Relaxed structures: R-3 CaSnO3(0001) on P4/nmm CaHI(001)

3 cells of CaSnO3(0001) on 5 of CaHI(001), with [1-210] along [110]; the film is strained by +3.1% and −0.8% in the plane and −0.9% along its normal. The learned potential PET-MAD placed the film on the substrate, for up to three pairs of terminations. DFT then relaxed up to 6 Å on each side of the interface, with the rest of the substrate held and the rest of the film rigid, and the same atoms of each slab alone.

The interface (54 Ca, 30 H, 30 I, 72 O and 24 Sn atoms), relaxed in r2SCAN+rVV10:
210
Lattice="4.0116 4.0116 0 -12.0348 8.0232 0 0 0 60.48" pbc="T T F"
I -6.014 4.011 7.878
I -2.003 4.011 7.878
I 2.009 4.011 7.878
I -10.026 8.022 7.878
I -6.014 8.022 7.878
Ca 0.002 2.004 9.471
Ca -8.021 6.016 9.471
Ca -4.01 6.016 9.471
Ca 0.002 6.016 9.471
Ca -8.021 10.027 9.471
H -2.008 2.005 10.683
H 2.004 2.005 10.683
H -4.009 4.011 10.684
H 0.002 4.011 10.684
H -6.019 6.017 10.683
H -2.008 6.017 10.683
H -12.033 8.023 10.684
H -8.021 8.023 10.684
H -4.01 8.023 10.684
H -6.019 10.028 10.683
Ca -6.017 4.012 11.895
Ca -2.006 4.012 11.895
Ca 2.006 4.012 11.895
Ca -10.029 8.023 11.895
Ca -6.017 8.023 11.895
I 0 2.006 13.467
I -8.023 6.017 13.467
I -4.012 6.017 13.467
I 0 6.017 13.467
I -8.023 10.029 13.467
I -6.017 4.012 16.652
I -2.006 4.012 16.652
I 2.006 4.012 16.652
I -10.029 8.023 16.652
I -6.017 8.023 16.652
Ca 0 2.006 18.224
Ca -8.023 6.017 18.224
Ca -4.012 6.017 18.224
Ca 0 6.017 18.224
Ca -8.023 10.029 18.224
H 0 0 19.439
H -2.006 2.006 19.439
H 2.006 2.006 19.439
H -4.012 4.012 19.439
H 0 4.012 19.439
H -6.017 6.017 19.439
H -2.006 6.017 19.439
H -8.023 8.023 19.439
H -4.012 8.023 19.439
H -6.017 10.029 19.439
Ca -6.017 4.012 20.653
Ca -2.006 4.012 20.653
Ca 2.006 4.012 20.653
Ca -10.029 8.023 20.653
Ca -6.017 8.023 20.653
I 0 2.006 22.225
I -8.023 6.017 22.225
I -4.012 6.017 22.225
I 0 6.017 22.225
I -8.023 10.029 22.225
I -6.017 4.012 25.41
I -2.006 4.012 25.41
I 2.006 4.012 25.41
I -10.029 8.023 25.41
I -6.017 8.023 25.41
Ca -0.001 2.002 26.989
Ca -8.025 6.015 26.991
Ca -4.012 6.018 26.978
Ca 0.002 6.015 26.979
Ca -8.026 10.024 26.994
H -2.009 2.003 28.194
H 1.996 2.003 28.211
H -4.012 4.015 28.198
H -0.001 4.013 28.198
H -6.013 6.015 28.201
H -2.001 6.015 28.197
H -8.022 8.011 28.212
H -4.013 8.016 28.196
H -6.021 10.023 28.215
H -8.026 12.029 28.214
Ca -2.004 4.004 29.396
Ca 1.992 4.022 29.427
Ca -10.029 8.017 29.418
Ca -6.006 8.007 29.434
Ca -2.009 8.02 29.392
I -0.008 2.01 31.012
I -8.013 6 31.02
I -4.001 5.999 31.012
I -0.011 6.019 31.015
I -8.031 10.021 30.969
Ca -1.987 2.556 33.811
Ca -3.371 7.947 33.818
Ca -8.716 9.25 34.133
O 1.19 1.676 34.402
O -0.588 4.116 34.449
O 2.466 4.528 34.436
O -5.881 5.398 34.449
O -8.183 7.145 34.419
O -5.431 8.315 34.436
O -7.205 10.813 34.403
O -4.018 2.997 34.493
O -2.85 5.941 34.497
Sn 1.051 3.426 35.443
Sn -5.605 10.093 35.433
Sn -4.239 4.772 35.476
Sn 0.157 0.316 35.643
Sn -1.155 5.689 35.691
Sn -6.517 6.974 35.661
O -0.039 2.099 36.723
O 2.747 3.116 36.659
O -7.979 5.836 36.727
O -10.189 7.678 36.702
O -6.775 8.803 36.669
O -2.6 4.567 36.765
O 0.495 4.962 36.762
O -4.883 6.323 36.765
O -1.317 7.469 36.763
Ca -2.084 2.518 37.673
Ca -3.387 7.833 37.672
Ca -8.77 9.18 37.715
Ca 1.023 3.434 38.564
Ca -4.319 4.775 38.583
Ca -5.65 10.112 38.551
O -3.744 2.739 39.49
O -1.043 3.799 39.486
O 2.473 4.995 39.484
O -6.392 5.136 39.486
O -2.876 6.333 39.484
O -8.225 7.67 39.484
O -5.081 8.088 39.49
O -10.43 9.425 39.49
O -7.729 10.485 39.486
Sn 0.14 0.275 40.44
Sn -1.197 5.624 40.44
Sn -6.546 6.961 40.44
Sn -2.112 2.52 40.838
Sn -3.449 7.869 40.838
Sn -8.798 9.206 40.838
O -0.434 1.811 41.796
O -2.265 4.343 41.794
O 0.435 5.402 41.786
O -7.614 5.681 41.794
O -4.914 6.739 41.786
O -1.771 7.16 41.796
O -10.263 8.076 41.786
O -7.12 8.497 41.796
O -8.951 11.029 41.794
Ca 1.02 3.381 42.709
Ca -4.328 4.718 42.709
Ca -5.666 10.067 42.709
Ca 0.129 0.305 43.608
Ca -1.209 5.654 43.608
Ca -6.557 6.991 43.608
O 1.582 1.875 44.523
O -3.767 3.212 44.523
O -0.624 3.63 44.529
O 2.077 4.691 44.525
O -5.973 4.968 44.529
O -3.272 6.028 44.525
O -8.621 7.365 44.525
O -5.104 8.561 44.523
O -7.31 10.316 44.529
Sn -2.089 2.504 45.48
Sn -3.426 7.853 45.48
Sn -8.775 9.19 45.48
Sn 1.008 3.411 45.877
Sn -4.341 4.749 45.877
Sn -5.678 10.097 45.877
O -0.457 2.282 46.826
O 2.686 2.703 46.835
O -2.663 4.04 46.835
O 0.855 5.235 46.833
O -8.011 5.377 46.835
O -4.494 6.572 46.833
O -1.794 7.631 46.826
O -9.843 7.909 46.833
O -7.143 8.968 46.826
Ca 0.129 0.261 47.748
Ca -1.208 5.61 47.748
Ca -6.557 6.947 47.748
Ca -2.122 2.529 48.64
Ca -3.459 7.878 48.64
Ca -8.808 9.215 48.64
O 1.174 1.583 49.581
O -4.174 2.92 49.581
O -0.668 4.065 49.564
O 2.434 4.519 49.582
O -6.017 5.402 49.564
O -2.915 5.856 49.582
O -8.264 7.193 49.582
O -5.511 8.269 49.581
O -7.354 10.751 49.564
Sn 0.986 3.38 50.635
Sn -4.362 4.717 50.635
Sn -5.7 10.066 50.635
Sn 0.074 0.274 50.856
Sn -1.263 5.623 50.856
Sn -6.612 6.96 50.856
O -0.12 2.046 51.863
O 2.678 3.159 51.857
O -2.671 4.496 51.857
O 0.386 4.963 51.86
O -8.02 5.833 51.857
O -4.963 6.301 51.86
O -1.458 7.395 51.863
O -10.312 7.638 51.86
O -6.806 8.732 51.863
Ca -2.174 2.466 52.478
Ca -3.511 7.815 52.478
Ca -8.86 9.152 52.478

The strained slab of R-3 CaSnO3(0001) alone (24 Ca, 72 O and 24 Sn atoms), relaxed in r2SCAN+rVV10:
120
Lattice="4.0116 4.0116 0 -12.0348 8.0232 0 0 0 32" pbc="T T F"
Ca -2.018 2.56 6.731
Ca -3.356 7.909 6.731
Ca -8.705 9.246 6.733
O 1.264 1.644 7.288
O -4.084 2.982 7.289
O -0.556 4.082 7.284
O 2.489 4.53 7.295
O -5.905 5.419 7.284
O -2.86 5.868 7.296
O -8.208 7.204 7.295
O -5.422 8.33 7.288
O -7.242 10.768 7.284
Sn 1.079 3.412 8.303
Sn -4.269 4.75 8.303
Sn -5.607 10.098 8.303
Sn 0.168 0.305 8.515
Sn -1.169 5.654 8.515
Sn -6.518 6.991 8.515
O -0.029 2.101 9.567
O 2.737 3.17 9.568
O -2.612 4.508 9.568
O 0.485 4.973 9.589
O -7.961 5.845 9.568
O -4.864 6.31 9.589
O -1.366 7.45 9.568
O -10.213 7.647 9.589
O -6.715 8.787 9.567
Ca -2.072 2.493 10.529
Ca -3.41 7.841 10.529
Ca -8.759 9.178 10.529
Ca 1.031 3.428 11.417
Ca -4.318 4.765 11.417
Ca -5.655 10.114 11.417
O -3.743 2.735 12.332
O -1.042 3.795 12.328
O 2.474 4.991 12.326
O -6.391 5.132 12.328
O -2.874 6.328 12.326
O -8.223 7.665 12.326
O -5.08 8.083 12.332
O -10.429 9.421 12.332
O -7.728 10.481 12.328
Sn 0.141 0.271 13.282
Sn -1.196 5.619 13.282
Sn -6.545 6.957 13.282
Sn -2.111 2.516 13.68
Sn -3.448 7.864 13.68
Sn -8.797 9.201 13.68
O -0.433 1.807 14.638
O -2.264 4.339 14.636
O 0.436 5.398 14.629
O -7.613 5.676 14.636
O -4.913 6.735 14.629
O -1.77 7.156 14.638
O -10.262 8.072 14.629
O -7.119 8.493 14.638
O -8.95 11.025 14.636
Ca 1.022 3.377 15.551
Ca -4.327 4.714 15.551
Ca -5.664 10.063 15.551
Ca 0.13 0.301 16.45
Ca -1.207 5.65 16.45
Ca -6.556 6.987 16.45
O 1.583 1.871 17.365
O -3.766 3.208 17.365
O -0.623 3.626 17.371
O 2.078 4.686 17.367
O -5.972 4.963 17.371
O -3.271 6.024 17.367
O -8.62 7.361 17.367
O -5.103 8.557 17.365
O -7.309 10.312 17.371
Sn -2.087 2.499 18.322
Sn -3.425 7.848 18.322
Sn -8.773 9.185 18.322
Sn 1.009 3.407 18.719
Sn -4.34 4.744 18.719
Sn -5.677 10.093 18.719
O -0.456 2.277 19.668
O 2.688 2.698 19.678
O -2.661 4.036 19.678
O 0.856 5.23 19.675
O -8.01 5.373 19.678
O -4.493 6.568 19.675
O -1.793 7.626 19.668
O -9.842 7.905 19.675
O -7.142 8.963 19.668
Ca 0.13 0.256 20.59
Ca -1.207 5.605 20.59
Ca -6.556 6.942 20.59
Ca -2.121 2.525 21.482
Ca -3.458 7.873 21.482
Ca -8.807 9.211 21.482
O 1.176 1.578 22.424
O -4.173 2.915 22.424
O -0.667 4.061 22.406
O 2.435 4.515 22.424
O -6.016 5.398 22.406
O -2.913 5.852 22.424
O -8.262 7.189 22.424
O -5.51 8.264 22.424
O -7.353 10.747 22.406
Sn 0.987 3.376 23.477
Sn -4.361 4.713 23.477
Sn -5.699 10.062 23.477
Sn 0.075 0.27 23.698
Sn -1.262 5.618 23.698
Sn -6.611 6.956 23.698
O -0.119 2.042 24.705
O 2.679 3.155 24.699
O -2.67 4.492 24.699
O 0.387 4.959 24.702
O -8.018 5.829 24.699
O -4.962 6.296 24.702
O -1.456 7.39 24.705
O -10.311 7.633 24.702
O -6.805 8.728 24.705
Ca -2.173 2.462 25.32
Ca -3.51 7.811 25.32
Ca -8.859 9.148 25.32
